Relaxed surfaces of Zr3Ga2N2 (R-3m)

Miller indices refer to the conventional cell with roughly a = 3.2 Å, c = 34.7 Å. A slab's termination, or an adsorbate's site, needn't be the most stable one. Unless it was free, the lattice is the bulk crystal's, which may come from another functional.

A (0001) slab (2 Ga, 2 N and 3 Zr atoms), relaxed in r2SCAN:
7
Lattice="3.2181 0 0 -1.609 2.7869 0 0 0 24.8939" pbc="T T F"
Ga 0 0 7.584
Zr 0 1.858 9.788
N 1.609 0.929 11.144
Zr 0 0 12.447
N 0 1.858 13.75
Zr 1.609 0.929 15.106
Ga 0 0 17.31

A (10-17) slab (10 Ga, 10 N and 15 Zr atoms), relaxed in r2SCAN:
35
Lattice="3.2181 0 0 -1.609 13.6617 0 0 0 25.5733" pbc="T T F"
N 0 6.818 7.629
Zr 1.609 5.304 7.684
Zr 1.61 8.353 7.981
N 0 10.009 8.027
Ga 1.61 0.316 8.223
Zr 1.608 11.523 8.28
Ga 0 3.107 8.486
Zr 0.001 6.494 9.981
N 1.609 8.121 10.124
Ga -0.001 1.445 10.335
Zr 0 9.701 10.362
N 1.609 11.262 10.478
Ga 1.61 4.206 10.644
Zr -0.001 12.816 10.793
Zr 1.609 7.821 12.365
N 0 9.401 12.591
Ga -0.002 5.46 12.733
Ga 1.611 2.896 12.84
Zr 1.609 11.009 12.787
N 0 12.617 12.982
Zr 0 0.534 13.208
Zr 0.001 9.201 14.78
Ga -0.001 4.15 14.929
N 1.609 10.755 15.095
Ga 1.61 6.911 15.238
Zr 0 12.316 15.211
N 0 0.234 15.449
Zr 1.608 1.861 15.592
Ga 1.609 5.248 17.087
Zr 1.61 10.494 17.293
Ga -0.001 8.039 17.35
N 0 12.008 17.546
Zr -0.001 0.003 17.592
N 1.609 1.537 17.944
Zr 0 3.051 17.89

A (1 0 -1 10) slab (10 Ga, 10 N and 15 Zr atoms), relaxed in r2SCAN:
35
Lattice="3.2181 0 0 0 15.1873 0 0 0 25.4614" pbc="T T F"
Ga 0 3.774 7.672
Zr 1.609 1.486 8.192
N 0 15.135 8.186
N 0 11.903 8.302
Zr 1.609 13.497 8.395
Zr 1.609 10.426 8.6
Ga 0 8.227 9.609
Ga 1.609 5.76 9.843
N 1.609 1.651 10.425
Zr 0 3.305 10.408
Zr 0 0.07 10.525
N 1.609 13.644 10.538
Zr 0 12.018 10.661
Ga 1.609 9.802 11.559
Ga 0 7.213 11.984
Zr 1.609 1.705 12.731
N 0 3.291 12.665
Zr 1.609 4.885 12.668
N 0 0.119 12.796
Zr 1.609 13.712 12.793
Ga 0 11.384 13.477
Ga 1.609 8.795 13.902
Zr 0 6.579 14.8
Zr 0 3.339 14.936
N 1.609 4.952 14.923
N 1.609 1.759 15.036
Zr 0 0.104 15.054
Ga 1.609 12.836 15.619
Ga 0 10.37 15.853
Zr 1.609 8.17 16.862
Zr 1.609 5.099 17.066
N 0 6.693 17.159
Zr 1.609 1.924 17.269
N 0 3.462 17.276
Ga 0 14.823 17.789
